Relaxed structures: Fm-3m Pt(110) on P63/mmc TlInS2(10-12)

6 cells of Pt(110) on 1 of TlInS2(10-12), with [001] along [1-210]; the film is strained by −2.4% and −2.4% in the plane and +4.5% along its normal. The learned potential PET-MAD placed the film on the substrate, for up to three pairs of terminations. DFT then relaxed up to 6 Å on each side of the interface, with the rest of the substrate held and the rest of the film rigid, and the same atoms of each slab alone.

The interface (16 In, 54 Pt, 32 S and 16 Tl atoms), relaxed in r2SCAN+rVV10:
118
Lattice="3.8422 0 0 0 16.2884 0 0 0 50.4" pbc="T T F"
S 1.919 15.343 6.903
Tl 1.917 1.991 7.562
S 3.84 4.987 7.939
In 3.84 15.024 8.489
In 1.92 6.437 8.669
S 0.002 8.372 8.842
Tl 1.927 10.69 8.818
S 3.838 0.899 9.888
S 1.92 14.011 10.112
Tl 3.841 3.782 10.891
S 1.92 6.323 11.204
In 0.001 8.123 11.489
In 1.921 16.258 11.511
S 1.922 9.875 11.835
Tl 0.004 12.487 11.96
S 1.921 2.212 12.928
S 0 15.411 13.095
Tl 1.921 5.192 14.024
S 0 7.72 14.107
In 0 1.347 14.53
In 1.921 9.491 14.53
S 0 11.262 14.952
Tl 1.921 13.79 15.036
S 0 3.571 15.965
S 1.921 0.482 16.132
Tl 0 6.552 17.061
S 1.921 9.08 17.144
In 1.921 2.706 17.567
In 0 10.851 17.567
S 1.921 12.622 17.989
Tl 0 15.149 18.073
S 1.921 4.93 19.002
S 0 1.842 19.169
Tl 1.921 7.911 20.098
S 0 10.439 20.181
In 0 4.066 20.604
In 1.921 12.21 20.604
S 0 13.981 21.026
Tl 1.921 0.22 21.11
S 0 6.29 22.039
S 1.921 3.201 22.206
Tl 0 9.271 23.135
S 1.921 11.799 23.218
In 1.921 5.425 23.641
In 0 13.569 23.641
Tl 0 1.58 24.147
S 1.921 15.341 24.063
S 1.921 7.649 25.076
S 0 4.561 25.243
Tl 1.915 10.771 26.141
S 0.003 13.112 26.254
In 3.836 6.772 26.637
In 1.93 14.862 26.636
Tl 1.922 2.929 27.278
S 0.017 0.14 27.394
S 3.822 9.16 27.995
S 1.91 6.04 28.23
In 1.902 8.343 29.403
S 2.051 13.859 29.517
Tl 0.004 3.876 29.993
In 0.005 15.652 29.971
Tl 3.787 11.549 30.117
S 2.007 1.389 30.153
S 3.768 6.667 31.3
Pt 1.76 13.52 31.882
Pt 1.839 5.293 32.011
Pt 1.824 8.129 31.962
Pt 1.841 10.805 32.018
Pt 1.763 16.168 31.951
Pt 1.82 2.627 32.076
Pt 3.723 1.268 33.449
Pt 3.745 9.446 33.38
Pt 3.735 12.158 33.386
Pt 3.715 14.859 33.402
Pt 3.755 4.007 33.469
Pt 3.742 6.725 33.621
Pt 1.812 13.501 34.805
Pt 1.82 2.633 34.896
Pt 1.817 8.143 34.925
Pt 1.821 10.824 34.873
Pt 1.803 16.209 34.88
Pt 1.821 5.339 34.987
Pt 3.732 1.264 36.344
Pt 3.735 6.742 36.35
Pt 3.737 9.474 36.333
Pt 3.735 12.179 36.327
Pt 3.731 14.857 36.309
Pt 3.738 3.98 36.359
Pt 1.813 2.648 37.785
Pt 1.813 5.363 37.785
Pt 1.813 8.078 37.785
Pt 1.813 10.792 37.785
Pt 1.813 13.507 37.785
Pt 1.813 16.222 37.785
Pt 3.733 1.29 39.224
Pt 3.733 4.005 39.224
Pt 3.733 6.72 39.224
Pt 3.733 9.434 39.224
Pt 3.733 12.149 39.224
Pt 3.733 14.864 39.224
Pt 1.812 2.647 40.687
Pt 1.812 5.362 40.687
Pt 1.812 8.076 40.687
Pt 1.812 10.791 40.687
Pt 1.812 13.506 40.687
Pt 1.812 16.221 40.687
Pt 3.736 1.287 42.198
Pt 3.736 4.002 42.198
Pt 3.736 6.717 42.198
Pt 3.736 9.431 42.198
Pt 3.736 12.146 42.198
Pt 3.736 14.861 42.198
Pt 1.816 2.643 43.486
Pt 1.816 5.358 43.486
Pt 1.816 8.073 43.486
Pt 1.816 10.787 43.486
Pt 1.816 13.502 43.486
Pt 1.816 16.217 43.486

The slab of P63/mmc TlInS2(10-12) alone (16 In, 32 S and 16 Tl atoms), relaxed in r2SCAN+rVV10:
64
Lattice="3.8422 0 0 0 16.2884 0 0 0 38.4" pbc="T T F"
S 1.919 15.343 7.018
Tl 1.917 1.991 7.677
S 3.84 4.987 8.055
In 3.84 15.024 8.604
In 1.92 6.437 8.785
Tl 1.927 10.69 8.934
S 0.002 8.372 8.958
S 3.838 0.899 10.003
S 1.92 14.011 10.227
Tl 3.841 3.782 11.007
S 1.92 6.323 11.319
In 0.001 8.123 11.605
In 1.921 16.258 11.627
S 1.922 9.875 11.951
Tl 0.004 12.487 12.076
S 1.921 2.212 13.043
S 0 15.411 13.211
Tl 1.921 5.192 14.139
S 0 7.72 14.223
In 0 1.347 14.645
In 1.921 9.491 14.645
S 0 11.262 15.068
Tl 1.921 13.79 15.152
S 0 3.571 16.08
S 1.921 0.482 16.248
Tl 0 6.552 17.176
S 1.921 9.08 17.26
In 1.921 2.706 17.682
In 0 10.851 17.682
S 1.921 12.622 18.105
Tl 0 15.149 18.189
S 1.921 4.93 19.117
S 0 1.842 19.285
Tl 1.921 7.911 20.213
S 0 10.439 20.297
In 0 4.066 20.72
In 1.921 12.21 20.72
S 0 13.981 21.142
Tl 1.921 0.22 21.226
S 0 6.29 22.154
S 1.921 3.201 22.322
Tl 0 9.271 23.25
S 1.921 11.799 23.334
In 1.921 5.425 23.756
In 0 13.569 23.756
S 1.921 15.341 24.179
Tl 0 1.58 24.263
S 1.921 7.649 25.191
S 0 4.561 25.359
Tl 1.922 10.555 26.346
S 0 13.173 26.456
In 0.002 6.794 26.774
In 1.921 14.933 26.798
S 0 0.439 27.087
Tl 1.922 2.95 27.382
S 0.001 9.039 28.189
S 1.925 5.851 28.389
Tl 3.841 12.418 29.387
S 1.92 14.675 29.456
In 0.004 0.323 29.63
In 1.93 8.006 29.806
S 1.925 1.788 30.334
Tl 0.007 4.754 30.621
S 0.01 7.638 31.375

The strained slab of Fm-3m Pt(110) alone (54 Pt atoms), relaxed in r2SCAN+rVV10:
54
Lattice="3.8422 0 0 0 16.2884 0 0 0 25.6" pbc="T T F"
Pt 1.807 2.648 7.16
Pt 1.807 5.363 7.16
Pt 1.807 8.078 7.16
Pt 1.807 10.792 7.16
Pt 1.807 13.507 7.16
Pt 1.807 16.222 7.16
Pt 3.728 1.291 8.438
Pt 3.728 4.006 8.438
Pt 3.728 6.72 8.438
Pt 3.728 9.435 8.438
Pt 3.728 12.15 8.438
Pt 3.728 14.865 8.438
Pt 1.806 2.649 9.937
Pt 1.806 5.363 9.937
Pt 1.806 8.078 9.937
Pt 1.806 10.793 9.937
Pt 1.806 13.508 9.937
Pt 1.806 16.222 9.937
Pt 3.727 1.292 11.367
Pt 3.727 4.006 11.367
Pt 3.727 6.721 11.367
Pt 3.727 9.436 11.367
Pt 3.727 12.151 11.367
Pt 3.727 14.866 11.367
Pt 1.806 2.65 12.804
Pt 1.806 5.364 12.804
Pt 1.806 8.079 12.804
Pt 1.806 10.794 12.804
Pt 1.806 13.509 12.804
Pt 1.806 16.223 12.804
Pt 3.726 1.292 14.242
Pt 3.726 4.006 14.242
Pt 3.726 6.721 14.242
Pt 3.726 9.436 14.242
Pt 3.726 12.151 14.242
Pt 3.726 14.865 14.242
Pt 1.805 2.648 15.705
Pt 1.805 5.363 15.705
Pt 1.805 8.078 15.705
Pt 1.805 10.793 15.705
Pt 1.805 13.507 15.705
Pt 1.805 16.222 15.705
Pt 3.729 1.289 17.216
Pt 3.729 4.003 17.216
Pt 3.729 6.718 17.216
Pt 3.729 9.433 17.216
Pt 3.729 12.148 17.216
Pt 3.729 14.862 17.216
Pt 1.809 2.645 18.504
Pt 1.809 5.36 18.504
Pt 1.809 8.074 18.504
Pt 1.809 10.789 18.504
Pt 1.809 13.504 18.504
Pt 1.809 16.218 18.504
